Relaxed structures: BaSn0.25Ti0.75O3/SrSnO3 on BaSn0.25Ti0.75O3(001)

Each layer is strained to the substrate's lattice, and an alloy is one ordered cell. In a superlattice, the layers' middles were held while the interfaces relaxed.

A superlattice of the two layers (Ba11O72Sn16Sr13Ti8), relaxed in r2SCAN:
120
Lattice="5.697 0 0 0 5.697 0 0.0003 -0.0005 48.5468" pbc="T T T"
O 4.138 1.305 0.093
O 4.41 4.153 0.091
Ba 2.857 0.013 2.065
O 2.762 2.835 2.074
Ba 5.689 2.863 2.065
O 0.086 5.682 2.072
Ti 0.017 0.122 4.03
O 4.311 1.365 4.017
O 4.231 4.211 4.022
O 1.408 1.361 4.071
Ti 2.833 2.969 4.055
O 1.44 4.208 4.074
Ba 2.854 0.023 6.033
O 2.857 2.83 6.04
Ba 5.691 2.868 6.033
O 5.686 5.672 5.994
Sn 0 0 8.058
O 1.461 1.46 8.058
O 4.237 1.46 8.058
Ti 2.849 2.848 8.058
O 1.461 4.236 8.058
O 4.237 4.236 8.058
O 0 0 10.133
Ba 2.849 0 10.104
Ba 0 2.848 10.104
O 2.849 2.848 10.093
Ti 0 0 12.087
O 1.425 1.425 12.087
O 4.272 1.425 12.087
Ti 2.849 2.848 12.087
O 1.425 4.272 12.087
O 4.272 4.272 12.087
O 0 0 14.042
Ba 2.849 0 14.07
Ba 0 2.848 14.07
O 2.849 2.848 14.081
Sn 0.001 0.001 16.121
O 1.459 1.461 16.11
O 4.237 1.463 16.124
Ti 2.847 2.851 16.116
O 1.461 4.238 16.106
O 4.238 4.234 16.121
O 2.807 2.854 18.143
Ba 2.866 0.004 18.151
Ba 0.027 2.851 18.154
O 0 5.691 18.192
O 4.22 1.458 20.101
Ti 2.981 2.856 20.137
O 4.188 4.268 20.126
Ti 0.114 0.008 20.172
O 1.384 1.375 20.2
O 1.371 4.313 20.209
Sr 2.897 0.046 22.056
O 5.509 0.004 22.098
O 2.931 2.796 22.097
Ba 0.028 2.871 22.105
O 1.679 4.508 23.951
O 1.234 1.608 24.084
Sn 2.843 2.839 24.177
Sn 0.025 5.676 24.182
O 4.08 1.21 24.336
O 4.483 4.061 24.379
O 0.316 0.02 26.219
Sr 5.684 2.704 26.223
O 2.537 2.935 26.215
Sr 2.863 5.569 26.181
O 4.063 1.214 27.966
O 4.49 4.055 28.001
Sn 2.856 2.851 28.249
Sn 5.691 5.692 28.25
O 1.215 1.631 28.49
O 1.632 4.477 28.517
Sr 2.819 0.151 30.275
O 3.214 2.767 30.279
Sr 0.032 2.997 30.274
O 5.331 5.633 30.28
O 1.227 1.62 32.028
O 1.622 4.468 32.028
Sn 0 0 32.309
Sn 2.849 2.848 32.309
O 4.075 1.228 32.589
O 4.471 4.076 32.589
O 0.373 0.072 34.338
Sr 5.667 2.696 34.338
O 2.476 2.92 34.338
Sr 2.879 5.544 34.338
O 4.075 1.228 36.087
O 4.471 4.076 36.087
Sn 0 0 36.368
Sn 2.849 2.848 36.368
O 1.227 1.62 36.649
O 1.622 4.468 36.649
Sr 2.818 0.152 38.398
O 3.221 2.776 38.398
Sr 0.031 3 38.398
O 5.325 5.624 38.398
O 1.228 1.619 40.14
O 1.621 4.467 40.139
Sn 5.696 0 40.418
Sn 2.85 2.849 40.418
O 4.076 1.229 40.7
O 4.47 4.078 40.7
O 0.367 0.072 42.438
Sr 5.668 2.696 42.446
O 2.482 2.921 42.439
Sr 2.878 5.545 42.446
O 4.061 1.213 44.214
O 4.486 4.061 44.215
Sn 2.84 2.847 44.462
Sn 0.009 5.695 44.46
O 1.205 1.642 44.721
O 1.644 4.491 44.721
Sr 2.844 0.119 46.505
O 3.151 2.8 46.484
Sr 0.003 2.967 46.505
O 5.395 5.65 46.481
O 1.294 1.571 48.335
O 1.556 4.421 48.335
Sn 5.685 0.021 48.51
Sn 2.861 2.869 48.517
